Relaxed point defects in ZnSnP12As2 (Pnma)

Each is one defect in a periodic cell, named by the atoms that it adds and removes. Nearby atoms may have rearranged, and its site needn't be the most stable one. Unless it was free, the lattice is the bulk crystal's, which may come from another functional.

One interstitial H atom (As8HP48Sn4Zn4, charge +1), relaxed in r2SCAN:
65
Lattice="0 9.8671 0 0 0 10.8542 12.9892 0 0" pbc="T T T"
Zn 10.714 7.407 0.142
Zn 3.473 2.472 0.905
P 7.55 5.747 0.903
P 7.553 9.09 0.907
P 7.586 2.486 1.007
Sn 2.375 7.406 1.189
As 2.168 0.493 1.602
P 12.839 0.804 1.568
P 12.858 4.141 1.568
As 2.184 4.455 1.618
P 8.792 7.416 1.647
P 12.685 7.41 1.635
P 8.789 0.818 1.797
P 8.787 4.153 1.796
P 5.65 5.792 2.197
P 5.648 9.047 2.203
P 5.726 2.487 2.279
P 12.343 2.479 2.907
P 12.22 5.719 2.977
P 12.218 9.097 2.984
P 6.02 7.42 3.645
P 5.958 0.781 3.677
P 5.958 4.198 3.678
P 2.296 0.781 3.899
P 2.297 4.177 3.917
P 2.215 7.411 3.894
As 8.241 0.532 4.041
As 8.244 4.437 4.043
Sn 8.625 7.414 4.343
P 0.993 2.477 4.433
P 0.906 5.758 4.544
P 0.912 9.07 4.54
Zn 4.161 7.407 5.323
Zn 8.623 2.481 5.523
P 11.764 0.759 6.311
P 11.774 4.19 6.32
P 11.727 7.41 6.506
Sn 4.128 2.493 6.664
As 4.589 5.443 6.798
As 4.578 9.384 6.791
P 10.546 2.475 7.012
P 6.875 5.726 7.025
P 6.867 9.106 7.023
P 6.789 2.485 7.128
P 10.505 5.743 7.248
P 10.498 9.076 7.244
P 0.672 0.772 7.586
P 0.679 4.186 7.6
P 0.589 7.412 7.784
P 7.215 7.42 8.402
P 7.326 0.831 8.475
P 7.33 4.139 8.482
P 0.126 2.479 8.88
P 4.186 5.736 9.078
P 4.179 9.106 9.072
P 0.306 5.71 9.159
P 0.307 9.125 9.152
P 4.269 2.493 9.42
As 11.019 5.432 9.502
As 11.015 9.385 9.495
Sn 10.525 2.464 9.729
P 5.42 7.423 9.745
H 1.208 2.472 9.794
P 5.554 0.763 9.901
P 5.56 4.214 9.91

One interstitial H atom (As8HP48Sn4Zn4, charge -1), loosely relaxed in r2SCAN:
65
Lattice="0 9.8671 0 0 0 10.8542 12.9892 0 0" pbc="T T T"
Zn 10.758 7.419 0.17
P 7.635 5.692 0.94
P 7.628 9.095 0.959
P 7.765 2.451 1.087
Sn 2.257 7.298 1.181
As 1.906 0.467 1.301
As 1.904 4.421 1.314
P 12.627 0.782 1.645
P 12.622 4.147 1.679
P 8.841 7.393 1.652
P 12.608 7.376 1.742
P 8.947 4.15 1.83
P 8.945 0.762 1.853
P 5.914 2.452 2.334
P 5.761 5.728 2.264
P 5.747 9.056 2.277
H 3.549 2.853 2.915
P 12.4 2.461 3.058
P 12.143 5.751 3.15
P 12.204 9.056 3.113
P 2.702 3.878 3.454
P 2.384 0.693 3.576
P 6.138 0.778 3.747
P 6.156 4.146 3.738
P 6.106 7.39 3.682
P 2.149 7.275 3.873
As 8.416 0.498 4.1
As 8.429 4.427 4.081
P 1.281 2.446 4.319
Sn 8.743 7.38 4.356
P 1.048 9.074 4.463
P 0.795 5.718 4.617
Zn 4.131 7.349 5.21
Zn 8.769 2.469 5.595
P 11.827 0.802 6.407
Sn 4.218 2.469 6.443
P 11.87 4.208 6.355
P 11.772 7.469 6.519
As 4.571 5.411 6.722
As 4.552 9.332 6.7
P 6.85 5.683 7.033
P 6.834 9.074 7.014
P 6.834 2.454 7.107
P 10.637 2.518 7.121
P 10.589 5.769 7.26
P 10.555 9.123 7.338
P 0.729 0.845 7.693
P 0.752 4.17 7.666
P 0.646 7.458 7.772
P 7.151 7.39 8.401
P 7.238 0.789 8.493
P 7.246 4.105 8.515
P 4.107 5.711 8.983
P 4.091 9.057 8.966
P 0.37 2.517 9.084
P 4.151 2.46 9.156
P 0.389 5.758 9.151
P 0.385 9.135 9.188
As 11.105 5.478 9.513
As 11.099 9.414 9.581
P 5.326 7.392 9.709
P 5.38 0.758 9.836
Sn 10.793 2.527 9.836
P 5.39 4.145 9.858
Zn 2.236 2.474 10.674

One interstitial H atom (As8HP48Sn4Zn4, atomic moments summing to 0.5 μB), loosely relaxed in r2SCAN:
65
Lattice="0 9.8671 0 0 0 10.8542 12.9892 0 0" pbc="T T T"
Zn 10.719 7.404 0.154
P 7.609 5.689 0.952
P 7.597 9.089 0.957
P 7.702 2.457 1.095
Sn 2.237 7.39 1.066
As 1.886 4.427 1.249
As 1.893 0.491 1.293
P 12.606 0.777 1.629
P 12.612 4.163 1.652
P 8.82 7.391 1.656
P 12.61 7.403 1.709
P 8.898 0.773 1.847
P 8.91 4.139 1.839
P 5.747 5.728 2.297
P 5.732 9.054 2.293
P 5.87 2.463 2.387
P 12.346 2.465 3.027
H 3.621 3.146 3.143
P 12.198 5.772 3.123
P 12.206 9.061 3.108
P 2.495 3.99 3.445
P 2.385 0.729 3.556
P 6.129 7.396 3.694
P 6.138 0.77 3.77
P 6.17 4.156 3.775
P 2.26 7.359 3.781
As 8.417 0.487 4.104
As 8.442 4.437 4.1
P 1.21 2.422 4.295
Sn 8.755 7.396 4.368
P 1.07 9.081 4.448
P 0.948 5.763 4.519
Zn 4.196 7.377 5.228
Zn 8.765 2.463 5.585
P 11.877 0.766 6.372
P 11.873 4.157 6.374
Sn 4.238 2.458 6.465
P 11.824 7.398 6.525
As 4.582 5.422 6.728
As 4.572 9.343 6.727
P 6.864 5.687 7.042
P 6.855 9.074 7.036
P 6.85 2.452 7.12
P 10.653 2.459 7.09
P 10.595 5.726 7.259
P 10.591 9.072 7.258
P 0.751 0.8 7.7
P 0.752 4.125 7.703
P 0.664 7.399 7.825
P 7.155 7.386 8.42
P 7.248 0.791 8.513
P 7.245 4.108 8.525
P 4.101 5.713 8.987
P 4.099 9.061 8.989
P 0.358 2.462 9.094
P 4.165 2.454 9.161
P 0.365 5.699 9.195
P 0.37 9.101 9.2
As 11.076 5.439 9.52
As 11.077 9.365 9.515
P 5.325 7.386 9.72
Sn 10.753 2.455 9.795
P 5.391 0.759 9.86
P 5.384 4.151 9.866
Zn 2.248 2.453 10.639
